Relaxed surfaces of Ta2N3 (P21/m)

Miller indices refer to the conventional cell with roughly a = 8.1 Å, b = 3.0 Å, c = 8.2 Å, beta = 91.7°. A slab's termination, or an adsorbate's site, needn't be the most stable one. Unless it was free, the lattice is the bulk crystal's, which may come from another functional.

A (101) slab (24 N and 16 Ta atoms), relaxed in r2SCAN:
40
Lattice="2.9787 0 0 0 11.7287 0 0 0 25.9243" pbc="T T F"
N 2.234 11.052 7.537
N 0.745 2.057 7.841
N 2.234 8.298 8.213
Ta 0.745 9.851 8.474
Ta 2.234 0.954 8.694
Ta 0.745 3.864 8.732
N 2.234 5.405 8.741
Ta 0.745 7.055 9.141
N 2.234 10.751 9.807
N 2.234 3.096 9.907
N 0.745 0.983 10.389
N 0.745 8.711 10.486
N 0.745 6.329 11.13
Ta 2.234 4.781 11.161
Ta 0.745 10.809 11.333
Ta 2.234 1.882 11.743
Ta 2.234 7.796 11.684
N 0.745 3.456 12.048
N 2.234 9.834 12.542
N 0.745 0.593 12.699
N 2.234 5.249 13.225
N 0.745 7.736 13.382
N 2.234 2.385 13.876
Ta 0.745 3.959 14.181
Ta 0.745 9.774 14.241
Ta 2.234 6.762 14.591
Ta 0.745 1.061 14.764
N 2.234 11.241 14.794
N 2.234 8.859 15.438
N 2.234 4.858 15.535
N 0.745 2.746 16.017
N 0.745 6.82 16.118
Ta 2.234 10.515 16.784
N 0.745 0.437 17.183
Ta 2.234 1.977 17.192
Ta 0.745 4.887 17.231
Ta 2.234 7.719 17.45
N 0.745 9.272 17.712
N 2.234 3.784 18.083
N 0.745 6.518 18.387

A (101) slab (24 N and 16 Ta atoms), relaxed in r2SCAN:
40
Lattice="2.9787 0 0 0 11.7287 0 0 0 25.6168" pbc="T T F"
N 0.745 6.667 7.447
N 0.745 3.076 7.573
N 0.745 0.417 7.995
Ta 2.234 10.76 8.287
Ta 0.745 4.939 8.383
N 0.745 9.269 8.425
Ta 2.234 2.095 8.555
Ta 2.234 7.568 8.648
N 2.234 3.98 9.631
N 0.745 6.506 9.79
N 2.234 11.083 10.145
N 0.745 1.868 10.292
N 2.234 8.383 10.811
Ta 0.745 9.86 11.156
Ta 0.745 3.945 11.265
Ta 2.234 0.995 11.549
N 2.234 5.41 11.812
Ta 0.745 7.04 11.815
N 2.234 10.78 12.441
N 2.234 2.964 12.46
N 0.745 0.948 13.176
N 0.745 8.764 13.157
Ta 2.234 4.689 13.802
N 0.745 6.319 13.805
Ta 0.745 10.734 14.068
Ta 2.234 7.784 14.352
Ta 2.234 1.869 14.461
N 0.745 3.346 14.806
N 2.234 9.861 15.324
N 0.745 0.646 15.472
N 2.234 5.222 15.827
N 0.745 7.749 15.986
Ta 0.745 4.161 16.968
Ta 0.745 9.634 17.062
N 2.234 2.46 17.192
Ta 2.234 6.789 17.233
Ta 0.745 0.969 17.33
N 2.234 11.312 17.622
N 2.234 8.653 18.044
N 2.234 5.062 18.17

A (101) slab (48 N and 32 Ta atoms), relaxed in r2SCAN:
80
Lattice="5.9574 0 0 0 11.4202 0 0 0 26.4522" pbc="T T F"
N 2.297 5.818 6.87
N 5.276 5.818 6.87
N 0.808 3.169 7.18
N 3.786 3.169 7.18
N 2.297 8.535 7.585
N 5.276 8.535 7.585
Ta 0.808 6.983 7.81
Ta 3.786 6.983 7.81
Ta 0.808 1.407 8.1
Ta 3.786 1.407 8.1
Ta 2.297 4.222 8.085
Ta 5.276 4.222 8.085
N 2.297 11.318 8.11
N 5.276 11.318 8.11
Ta 0.808 9.733 8.529
Ta 3.786 9.733 8.529
N 2.297 6.126 9.148
N 5.276 6.126 9.148
N 2.297 2.186 9.283
N 5.276 2.186 9.283
N 0.808 4.212 9.799
N 3.786 4.212 9.799
N 0.808 8.111 9.885
N 3.786 8.111 9.885
Ta 2.297 0.528 10.546
Ta 5.276 0.528 10.546
N 0.808 10.442 10.537
N 3.786 10.442 10.537
Ta 0.808 6.087 10.701
Ta 3.786 6.087 10.701
Ta 2.297 9.009 11.111
Ta 5.276 9.009 11.111
Ta 2.297 3.361 11.163
Ta 5.276 3.361 11.163
N 0.808 1.797 11.446
N 3.786 1.797 11.446
N 2.297 7.008 11.936
N 5.276 7.008 11.936
N 0.808 4.614 12.126
N 3.786 4.614 12.126
N 2.297 0 12.613
N 5.276 0 12.613
N 0.808 9.026 12.804
N 3.786 9.026 12.804
N 2.297 2.817 13.294
N 5.276 2.817 13.294
Ta 0.808 1.253 13.576
Ta 3.786 1.253 13.576
Ta 0.808 7.025 13.629
Ta 3.786 7.025 13.629
Ta 2.297 9.947 14.038
Ta 5.276 9.947 14.038
Ta 0.808 4.086 14.194
Ta 3.786 4.086 14.194
N 2.297 5.592 14.203
N 5.276 5.592 14.203
N 2.297 0.402 14.941
N 5.276 0.402 14.941
N 2.297 7.923 14.855
N 5.276 7.923 14.855
N 0.808 2.428 15.457
N 3.786 2.428 15.457
N 0.808 9.908 15.591
N 3.786 9.908 15.591
Ta 2.297 6.301 16.21
Ta 5.276 6.301 16.21
Ta 2.297 3.207 16.64
Ta 5.276 3.207 16.64
N 0.808 4.717 16.63
N 3.786 4.717 16.63
Ta 0.808 0.392 16.655
Ta 3.786 0.392 16.655
Ta 2.297 9.051 16.929
Ta 5.276 9.051 16.929
N 0.808 7.499 17.155
N 3.786 7.499 17.155
N 2.297 1.445 17.56
N 5.276 1.445 17.56
N 0.808 10.216 17.869
N 3.786 10.216 17.869

A (013) slab (72 N and 48 Ta atoms), relaxed in r2SCAN:
120
Lattice="8.1688 0 0 -0.2186 12.1271 0 0 0 26.0825" pbc="T T F"
N 1.443 1.827 6.94
N 2.509 7.857 6.925
Ta 2.571 0.422 7.648
Ta 7.989 2.598 7.705
N 0.213 4.785 7.679
Ta 1.383 6.524 7.74
Ta 4.116 8.649 7.677
N 5.917 9.771 7.685
N 3.509 10.805 7.66
N 7.051 0.788 7.846
N 5.084 6.836 7.878
N 6.094 3.527 8.036
N 0.827 10.977 8.097
N 4.273 1.318 8.203
N 2.852 5 8.207
N 7.787 7.395 8.266
Ta 7.726 9.486 8.393
Ta 4.141 3.371 8.505
Ta 6.553 5.576 8.487
Ta 5.354 11.693 8.464
Ta 0.111 0.327 9.57
N 2.214 0.415 9.595
N 0.251 2.583 9.645
Ta 3.823 6.384 9.579
N 3.629 8.651 9.616
Ta 2.303 10.424 9.554
Ta 1.446 4.452 9.699
N 1.722 6.621 9.745
N 6.92 10.687 9.831
N 4.977 4.663 9.881
N 0.793 9.065 10.135
N 2.892 2.975 10.168
N 4.245 11.168 10.244
N 6.286 1.065 10.281
N 7.566 5.129 10.285
Ta 4.126 1.192 10.418
Ta 6.418 3.188 10.412
N 5.716 7.247 10.403
Ta 7.784 7.291 10.439
Ta 5.434 9.428 10.671
Ta 2.326 8.206 11.478
Ta 3.771 4.325 11.647
Ta 0.027 10.444 11.628
N 2.106 10.378 11.645
Ta 1.464 2.308 11.68
N 0.331 0.431 11.756
N 4.966 2.494 11.831
N 1.61 4.452 11.777
N 3.556 6.483 11.762
N 7.024 8.586 11.866
N 2.945 0.829 12.215
N 0.75 6.894 12.213
N 7.567 2.914 12.269
N 4.232 8.976 12.284
N 6.092 10.997 12.299
Ta 6.448 0.996 12.384
Ta 7.735 5.045 12.415
Ta 3.936 11.15 12.445
N 5.633 5.072 12.469
Ta 5.455 7.214 12.586
Ta 2.276 6.065 13.497
Ta 3.796 2.13 13.638
N 2.098 8.208 13.613
Ta 1.502 0.157 13.698
Ta -0.003 8.234 13.667
N 1.64 2.282 13.784
N 3.5 4.304 13.799
N 0.165 10.366 13.814
N 5.005 0.324 13.867
N 6.981 6.386 13.869
N 0.708 4.694 14.217
N 7.619 0.722 14.326
N 4.176 6.797 14.321
N 6.121 8.828 14.306
N 2.766 10.786 14.252
N 5.625 2.901 14.437
Ta 3.96 8.954 14.436
Ta 6.268 10.972 14.402
Ta 7.704 2.836 14.454
Ta 5.406 5.074 14.605
Ta 2.298 3.852 15.412
Ta -0.053 5.989 15.644
N 2.016 6.033 15.679
Ta 1.314 10.092 15.67
Ta 3.606 12.088 15.664
N 1.665 0.088 15.802
N 3.487 2.112 15.838
N 0.165 8.151 15.797
N 6.938 4.215 15.948
N 4.84 10.305 15.914
N 2.755 8.617 16.202
N 0.812 2.592 16.252
N 6.01 6.659 16.338
Ta 6.285 8.828 16.383
N 7.481 10.697 16.438
N 5.736 0.738 16.487
Ta 7.839 0.825 16.512
Ta 5.429 2.856 16.528
N 4.103 4.629 16.467
Ta 3.909 6.896 16.503
Ta 2.378 1.586 17.619
Ta 1.178 7.704 17.596
Ta 3.59 9.908 17.578
Ta 0.005 3.794 17.69
N -0.056 5.884 17.816
N 4.88 8.28 17.876
N 3.459 11.962 17.879
N 6.905 2.303 17.985
N 1.637 9.753 18.046
N 0.899 0.365 18.236
N 2.647 6.444 18.204
Ta 6.349 6.755 18.343
Ta 5.38 0.731 18.435
N 4.223 2.475 18.423
N 1.815 3.509 18.397
Ta 3.616 4.631 18.405
N 7.519 8.495 18.403
Ta 7.911 10.682 18.378
N 6.289 11.453 19.143
N 5.223 5.422 19.158

A (201) slab (36 N and 24 Ta atoms, net moment 0.4 μB), relaxed in r2SCAN with the first 24 atoms held:
60
Lattice="2.9787 0 0 0 18.5181 0 0 0 26.7564" pbc="T T F"
Ta 2.234 1.229 11.361
Ta 2.234 4.16 11.556
Ta 2.234 12.436 11.908
N 0.745 18.229 11.876
N 0.745 2.665 12.033
N 0.745 5.689 12.073
N 0.745 8.161 12.236
N 2.234 10.329 12.155
Ta 0.745 15.431 12.484
Ta 2.234 6.883 13.102
N 0.745 11.986 13.431
N 2.234 14.153 13.35
N 2.234 16.626 13.513
N 2.234 1.132 13.553
N 2.234 4.085 13.71
Ta 0.745 9.878 13.678
Ta 0.745 18.155 14.03
Ta 0.745 2.567 14.225
N 2.234 8.594 14.519
N 0.745 6.36 14.683
Ta 2.234 12.386 14.978
Ta 2.234 15.317 15.173
Ta 2.234 5.075 15.524
N 0.745 10.869 15.493
N 0.745 2.449 7.586
Ta 2.234 1.389 8.377
N 0.745 14.774 8.493
N 2.234 17.816 8.557
Ta 0.745 4.156 9.002
N 2.234 5.567 9.565
Ta 2.234 14.353 9.582
N 2.234 2.969 9.789
N 0.745 0.906 9.868
N 2.234 8.546 9.928
Ta 0.745 17.385 9.882
N 2.234 11.449 10.096
Ta 0.745 7.053 10.455
Ta 0.745 9.951 10.611
N 2.234 15.972 10.792
N 0.745 13.663 11.111
N 0.745 0.857 15.722
N 0.745 13.787 15.744
N 2.234 2.991 15.789
N 0.745 16.803 15.928
Ta 0.745 8.025 16.052
Ta 2.234 18.24 16.557
N 2.234 6.797 16.946
N 0.745 4.649 16.995
N 2.234 9.255 17.057
Ta 0.745 2.469 17.444
Ta 0.745 10.547 17.738
Ta 0.745 13.72 17.728
N 2.234 12.074 17.871
N 2.234 1.199 17.956
N 2.234 14.887 18.001
Ta 2.234 5.087 18.553
Ta 2.234 7.97 18.724
N 0.745 3.669 19.067
N 0.745 6.486 19.252
N 0.745 9.363 19.275

A (101) slab (96 N and 64 Ta atoms), relaxed in r2SCAN:
160
Lattice="11.4202 0 0 0 11.9148 0 0 0 27.5172" pbc="T T F"
N 5.542 0.745 8.415
N 8.492 2.234 8.44
N 5.542 3.723 8.415
N 8.492 5.213 8.44
N 5.542 6.702 8.415
N 8.492 8.191 8.44
N 5.542 9.681 8.415
N 8.492 11.17 8.44
N 11.096 2.234 8.844
N 11.096 5.213 8.844
N 11.096 8.191 8.844
N 11.097 11.17 8.844
N 2.625 2.234 9.142
N 2.625 5.213 9.142
N 2.625 8.192 9.142
N 2.625 11.17 9.142
Ta 1.074 0.745 9.166
Ta 6.662 2.234 9.158
Ta 1.074 3.723 9.166
Ta 6.662 5.213 9.158
Ta 1.075 6.702 9.166
Ta 6.662 8.191 9.158
Ta 1.074 9.68 9.165
Ta 6.662 11.17 9.158
Ta 9.496 0.745 9.448
Ta 9.496 3.723 9.447
Ta 9.496 6.702 9.447
Ta 9.496 9.681 9.447
Ta 4.035 0.745 9.76
Ta 4.035 3.724 9.76
Ta 4.035 6.702 9.76
Ta 4.035 9.681 9.759
N 7.566 0.745 10.467
N 7.566 3.723 10.467
N 7.566 6.702 10.467
N 7.566 9.681 10.467
N 5.103 2.234 10.643
N 5.103 5.213 10.643
N 5.103 8.192 10.643
N 5.103 11.17 10.643
N 0.772 0.745 11.007
N 0.772 3.723 11.007
N 0.772 6.702 11.007
N 0.772 9.681 11.007
N 9.629 2.234 11.146
N 9.629 5.213 11.146
N 9.629 8.191 11.146
N 9.629 11.17 11.146
N 3.282 0.745 11.838
N 3.282 3.723 11.838
N 3.282 6.702 11.838
N 3.282 9.681 11.838
Ta 7.59 2.234 12.109
Ta 7.59 5.213 12.109
Ta 7.59 8.191 12.109
Ta 7.59 11.17 12.11
Ta 1.759 2.234 12.227
Ta 1.759 5.213 12.227
Ta 1.759 8.191 12.227
Ta 1.759 11.17 12.227
Ta 10.529 0.745 12.427
Ta 10.529 3.723 12.427
Ta 10.529 6.702 12.427
Ta 10.529 9.681 12.427
N 6.133 0.745 12.716
N 6.133 3.723 12.716
N 6.133 6.702 12.716
N 6.133 9.681 12.716
Ta 4.571 2.234 12.82
Ta 4.571 5.213 12.82
Ta 4.571 8.191 12.819
Ta 4.571 11.17 12.82
N 8.545 0.745 13.293
N 8.545 3.723 13.293
N 8.545 6.702 13.293
N 8.545 9.681 13.293
N 0.952 0.745 13.429
N 0.952 3.723 13.429
N 0.952 6.702 13.429
N 0.952 9.681 13.429
N 10.515 2.234 14.088
N 10.515 5.213 14.088
N 10.515 8.191 14.088
N 10.515 11.17 14.088
N 2.922 2.234 14.224
N 2.922 5.213 14.224
N 2.922 8.191 14.224
N 2.922 11.17 14.224
Ta 6.896 0.745 14.698
Ta 6.896 3.723 14.698
Ta 6.896 6.702 14.698
Ta 6.896 9.681 14.698
N 5.333 2.234 14.802
N 5.333 5.213 14.801
N 5.333 8.191 14.801
N 5.333 11.17 14.802
Ta 0.937 2.234 15.09
Ta 0.937 5.213 15.09
Ta 0.937 8.191 15.09
Ta 0.938 11.17 15.09
Ta 9.708 0.745 15.29
Ta 9.708 3.723 15.29
Ta 9.708 6.702 15.29
Ta 9.708 9.681 15.29
Ta 3.877 0.745 15.408
Ta 3.877 3.723 15.408
Ta 3.877 6.702 15.408
Ta 3.877 9.681 15.408
N 8.184 2.234 15.679
N 8.184 5.213 15.679
N 8.184 8.191 15.679
N 8.184 11.17 15.679
N 1.838 0.745 16.371
N 1.838 3.723 16.371
N 1.838 6.702 16.371
N 1.838 9.681 16.371
N 10.695 2.234 16.51
N 10.695 5.213 16.51
N 10.695 8.191 16.51
N 10.695 11.17 16.51
N 6.364 0.745 16.874
N 6.364 3.723 16.874
N 6.364 6.702 16.874
N 6.364 9.681 16.874
N 3.901 2.234 17.05
N 3.901 5.213 17.05
N 3.901 8.191 17.05
N 3.901 11.17 17.05
Ta 7.432 2.234 17.758
Ta 7.432 5.213 17.757
Ta 7.432 8.191 17.758
Ta 7.431 11.17 17.758
Ta 1.971 2.234 18.07
Ta 1.971 5.213 18.07
Ta 1.971 8.191 18.07
Ta 1.971 11.17 18.07
Ta 4.805 0.745 18.359
N 8.842 0.744 18.375
Ta 10.393 2.234 18.352
Ta 4.805 3.723 18.359
N 8.842 3.723 18.375
Ta 10.392 5.213 18.351
Ta 4.805 6.702 18.359
N 8.842 6.702 18.375
Ta 10.393 8.191 18.352
Ta 4.805 9.681 18.359
N 8.842 9.681 18.375
Ta 10.393 11.17 18.352
N 0.37 0.745 18.673
N 0.371 3.723 18.673
N 0.371 6.702 18.673
N 0.37 9.681 18.673
N 2.975 0.745 19.077
N 5.925 2.234 19.102
N 2.975 3.723 19.077
N 5.925 5.213 19.102
N 2.975 6.702 19.077
N 5.925 8.191 19.102
N 2.975 9.681 19.077
N 5.925 11.17 19.102
